Relaxed structures: Fm-3m NaCl(100) on Pnma GeSe(001)

8 cells of NaCl(100) on 3 of GeSe(001), with [010] along [100]; the film is strained by +2.3% and −1.8% in the plane and +0.2% along its normal. The learned potential PET-MAD placed the film on the substrate, for up to three pairs of terminations. DFT then relaxed up to 6 Å on each side of the interface, with the rest of the substrate held and the rest of the film rigid, and the same atoms of each slab alone.

The interface (56 Cl, 60 Ge, 56 Na and 60 Se atoms), relaxed in r2SCAN+rVV10:
232
Lattice="0 10.9043 0 -11.3563 0 0 0 0 56" pbc="T T F"
Ge -8.517 0.512 6.654
Ge -4.731 0.512 6.654
Ge -0.946 0.512 6.654
Se -8.52 9.196 7.934
Se -4.735 9.196 7.934
Se -0.949 9.196 7.934
Se -10.409 1.534 8.014
Se -6.623 1.534 8.014
Se -2.838 1.534 8.014
Ge -10.413 4.102 8.479
Ge -6.627 4.102 8.479
Ge -2.842 4.102 8.479
Ge -10.414 9.579 9.614
Ge -6.628 9.579 9.614
Ge -2.843 9.579 9.614
Se -8.52 3.809 10.147
Se -4.735 3.809 10.147
Se -0.949 3.809 10.147
Se -10.409 7.088 10.228
Se -6.623 7.088 10.228
Se -2.838 7.088 10.228
Ge -8.517 1.29 10.799
Ge -4.731 1.29 10.799
Ge -0.946 1.29 10.799
Ge -8.515 6.818 11.924
Ge -4.73 6.818 11.924
Ge -0.944 6.818 11.924
Se -10.41 1.612 12.485
Se -6.625 1.612 12.485
Se -2.839 1.612 12.485
Se -8.517 9.292 12.588
Se -4.732 9.292 12.588
Se -0.946 9.292 12.588
Ge -10.41 4.108 13.068
Ge -6.625 4.108 13.068
Ge -2.839 4.108 13.068
Ge -10.41 9.56 14.291
Ge -6.625 9.56 14.291
Ge -2.839 9.56 14.291
Se -8.517 3.84 14.771
Se -4.732 3.84 14.771
Se -0.946 3.84 14.771
Se -10.41 7.064 14.874
Se -6.625 7.064 14.874
Se -2.839 7.064 14.874
Ge -8.517 1.344 15.354
Ge -4.732 1.344 15.354
Ge -0.946 1.344 15.354
Ge -8.517 6.796 16.577
Ge -4.732 6.796 16.577
Ge -0.946 6.796 16.577
Se -10.41 1.612 17.056
Se -6.625 1.612 17.056
Se -2.839 1.612 17.056
Se -8.517 9.292 17.16
Se -4.732 9.292 17.16
Se -0.946 9.292 17.16
Ge -10.41 4.108 17.64
Ge -6.625 4.108 17.64
Ge -2.839 4.108 17.64
Ge -10.41 9.56 18.862
Ge -6.625 9.56 18.862
Ge -2.839 9.56 18.862
Se -8.517 3.84 19.342
Se -4.732 3.84 19.342
Se -0.946 3.84 19.342
Se -10.41 7.064 19.445
Se -6.625 7.064 19.445
Se -2.839 7.064 19.445
Ge -8.517 1.344 19.925
Ge -4.732 1.344 19.925
Ge -0.946 1.344 19.925
Ge -8.517 6.796 21.148
Ge -4.732 6.796 21.148
Ge -0.946 6.796 21.148
Se -10.41 1.612 21.628
Se -6.625 1.612 21.628
Se -2.839 1.612 21.628
Se -8.517 9.292 21.731
Se -4.732 9.292 21.731
Se -0.946 9.292 21.731
Ge -10.41 4.108 22.211
Ge -6.625 4.108 22.211
Ge -2.839 4.108 22.211
Ge -10.41 9.56 23.433
Ge -6.625 9.56 23.433
Ge -2.839 9.56 23.433
Se -8.517 3.84 23.913
Se -4.732 3.84 23.913
Se -0.946 3.84 23.913
Se -10.416 7.066 24.018
Se -6.612 7.066 24.014
Se -2.841 7.07 23.984
Ge -8.514 1.354 24.571
Ge -4.736 1.358 24.572
Ge -0.941 1.357 24.57
Ge -8.513 6.737 25.695
Ge -4.718 6.737 25.69
Ge -0.959 6.738 25.69
Se -10.399 1.602 26.292
Se -6.634 1.612 26.292
Se -2.836 1.635 26.269
Se -8.51 9.295 26.305
Se -4.704 9.287 26.317
Se -0.972 9.293 26.31
Ge -2.836 4.134 26.817
Ge -10.401 4.082 26.862
Ge -6.634 4.096 26.857
Ge -10.419 9.52 27.992
Ge -6.609 9.524 27.998
Ge -2.836 9.573 28.015
Se -10.439 6.958 28.2
Se -6.59 6.958 28.265
Se -4.708 3.706 28.507
Se -0.969 3.708 28.522
Se -8.514 3.787 28.618
Se -2.832 6.982 28.594
Ge -8.54 6.12 29.669
Ge -4.81 5.917 29.769
Ge -0.832 5.934 29.756
Cl -11.177 2.475 32.546
Cl -8.342 10.607 32.517
Cl -2.658 10.627 32.507
Na -8.337 2.421 32.591
Na -2.661 2.447 32.569
Cl -5.5 2.467 32.554
Cl -2.68 5.181 32.592
Cl -11.162 7.925 32.563
Cl -5.516 7.936 32.578
Na -2.666 7.919 32.627
Na -11.172 10.656 32.608
Na -5.505 10.658 32.614
Na -11.164 5.181 32.733
Na -8.338 7.883 32.677
Cl -8.32 5.123 32.777
Na -5.512 5.177 32.758
Na -2.659 10.638 35.344
Cl -8.338 2.432 35.401
Na -11.174 2.453 35.358
Na -5.5 2.452 35.361
Cl -2.658 2.454 35.373
Cl -11.189 5.186 35.438
Na -2.659 5.177 35.398
Na -11.177 7.917 35.378
Cl -8.339 7.905 35.419
Na -5.497 7.918 35.384
Cl -2.658 7.909 35.389
Cl -11.179 10.635 35.383
Na -8.337 10.627 35.353
Cl -5.495 10.636 35.388
Na -8.336 5.162 35.466
Cl -5.485 5.187 35.451
Cl -11.176 2.454 38.183
Na -8.337 2.454 38.183
Cl -5.498 2.454 38.183
Na -2.659 2.454 38.183
Na -11.176 5.18 38.183
Cl -8.337 5.18 38.183
Na -5.498 5.18 38.183
Cl -2.659 5.18 38.183
Cl -11.176 7.906 38.183
Na -8.337 7.906 38.183
Cl -5.498 7.906 38.183
Na -2.659 7.906 38.183
Na -11.176 10.632 38.183
Cl -8.337 10.632 38.183
Na -5.498 10.632 38.183
Cl -2.659 10.632 38.183
Na -11.176 2.454 40.964
Cl -8.337 2.454 40.964
Na -5.498 2.454 40.964
Cl -2.659 2.454 40.964
Cl -11.176 5.18 40.964
Na -8.337 5.18 40.964
Cl -5.498 5.18 40.964
Na -2.659 5.18 40.964
Na -11.176 7.906 40.964
Cl -8.337 7.906 40.964
Na -5.498 7.906 40.964
Cl -2.659 7.906 40.964
Cl -11.176 10.632 40.964
Na -8.337 10.632 40.964
Cl -5.498 10.632 40.964
Na -2.659 10.632 40.964
Cl -11.176 2.454 43.745
Na -8.337 2.454 43.745
Cl -5.498 2.454 43.745
Na -2.659 2.454 43.745
Na -11.176 5.18 43.745
Cl -8.337 5.18 43.745
Na -5.498 5.18 43.745
Cl -2.659 5.18 43.745
Cl -11.176 7.906 43.745
Na -8.337 7.906 43.745
Cl -5.498 7.906 43.745
Na -2.659 7.906 43.745
Na -11.176 10.632 43.745
Cl -8.337 10.632 43.745
Na -5.498 10.632 43.745
Cl -2.659 10.632 43.745
Na -11.162 2.46 46.543
Cl -8.335 2.456 46.512
Na -5.484 2.46 46.543
Cl -2.657 2.456 46.512
Cl -11.174 5.182 46.512
Na -8.323 5.186 46.543
Cl -5.496 5.182 46.512
Na -2.645 5.186 46.543
Na -11.162 7.913 46.543
Cl -8.335 7.908 46.512
Na -5.484 7.913 46.543
Cl -2.657 7.908 46.512
Cl -11.174 10.634 46.512
Na -8.323 10.639 46.543
Cl -5.496 10.634 46.512
Na -2.645 10.639 46.543
Na -8.331 2.456 49.25
Na -2.653 2.456 49.25
Na -11.17 5.182 49.25
Na -5.492 5.182 49.25
Na -8.331 7.908 49.25
Na -2.653 7.908 49.25
Na -11.17 10.634 49.25
Na -5.492 10.634 49.25
Cl -11.171 2.455 49.357
Cl -5.493 2.455 49.357
Cl -8.332 5.181 49.357
Cl -2.654 5.181 49.357
Cl -11.171 7.907 49.357
Cl -5.493 7.907 49.357
Cl -8.332 10.633 49.357
Cl -2.654 10.633 49.357

The strained slab of Fm-3m NaCl(100) alone (56 Cl and 56 Na atoms), relaxed in r2SCAN+rVV10:
112
Lattice="0 10.9043 0 -11.3563 0 0 0 0 30.24" pbc="T T F"
Cl -11.171 2.455 6.731
Cl -5.493 2.454 6.732
Cl -8.332 5.181 6.733
Cl -2.654 5.181 6.729
Cl -11.17 7.907 6.73
Cl -5.493 7.906 6.734
Cl -8.332 10.634 6.732
Cl -2.656 10.633 6.736
Na -8.331 2.457 6.839
Na -2.655 2.455 6.838
Na -11.171 5.182 6.836
Na -8.332 7.907 6.838
Na -2.654 7.908 6.838
Na -11.17 10.635 6.838
Na -5.491 10.63 6.842
Na -5.494 5.179 6.851
Na -5.497 2.448 9.533
Na -11.174 2.457 9.534
Na -8.333 5.183 9.534
Na -2.652 5.181 9.528
Na -11.166 7.905 9.532
Na -5.492 7.904 9.536
Na -8.336 10.636 9.535
Na -2.658 10.637 9.538
Cl -8.334 2.455 9.57
Cl -2.655 2.456 9.57
Cl -11.177 5.182 9.569
Cl -5.495 5.176 9.569
Cl -8.333 7.906 9.57
Cl -2.657 7.907 9.57
Cl -11.171 10.633 9.571
Cl -5.496 10.632 9.572
Cl -11.176 2.453 12.337
Na -8.337 2.453 12.337
Cl -5.498 2.453 12.337
Na -2.659 2.453 12.337
Na -11.176 5.179 12.337
Cl -8.337 5.179 12.337
Na -5.498 5.179 12.337
Cl -2.659 5.179 12.337
Cl -11.176 7.905 12.337
Na -8.337 7.905 12.337
Cl -5.498 7.905 12.337
Na -2.659 7.905 12.337
Na -11.176 10.631 12.337
Cl -8.337 10.631 12.337
Na -5.498 10.631 12.337
Cl -2.659 10.631 12.337
Na -11.176 2.453 15.118
Cl -8.337 2.453 15.118
Na -5.498 2.453 15.118
Cl -2.659 2.453 15.118
Cl -11.176 5.179 15.118
Na -8.337 5.179 15.118
Cl -5.498 5.179 15.118
Na -2.659 5.179 15.118
Na -11.176 7.905 15.118
Cl -8.337 7.905 15.118
Na -5.498 7.905 15.118
Cl -2.659 7.905 15.118
Cl -11.176 10.631 15.118
Na -8.337 10.631 15.118
Cl -5.498 10.631 15.118
Na -2.659 10.631 15.118
Cl -11.176 2.453 17.899
Na -8.337 2.453 17.899
Cl -5.498 2.453 17.899
Na -2.659 2.453 17.899
Na -11.176 5.179 17.899
Cl -8.337 5.179 17.899
Na -5.498 5.179 17.899
Cl -2.659 5.179 17.899
Cl -11.176 7.905 17.899
Na -8.337 7.905 17.899
Cl -5.498 7.905 17.899
Na -2.659 7.905 17.899
Na -11.176 10.631 17.899
Cl -8.337 10.631 17.899
Na -5.498 10.631 17.899
Cl -2.659 10.631 17.899
Na -11.162 2.46 20.697
Cl -8.335 2.455 20.666
Na -5.484 2.46 20.697
Cl -2.657 2.455 20.666
Cl -11.174 5.181 20.666
Na -8.323 5.186 20.697
Cl -5.496 5.181 20.666
Na -2.645 5.186 20.697
Na -11.162 7.912 20.697
Cl -8.335 7.907 20.666
Na -5.484 7.912 20.697
Cl -2.657 7.907 20.666
Cl -11.174 10.633 20.666
Na -8.323 10.638 20.697
Cl -5.496 10.633 20.666
Na -2.645 10.638 20.697
Na -8.331 2.455 23.404
Na -2.652 2.455 23.404
Na -11.17 5.181 23.404
Na -5.492 5.181 23.404
Na -8.331 7.908 23.404
Na -2.652 7.908 23.404
Na -11.17 10.634 23.404
Na -5.492 10.634 23.404
Cl -11.17 2.454 23.511
Cl -5.492 2.454 23.511
Cl -8.331 5.18 23.511
Cl -2.653 5.18 23.511
Cl -11.17 7.906 23.511
Cl -5.492 7.906 23.511
Cl -8.331 10.632 23.511
Cl -2.653 10.632 23.511
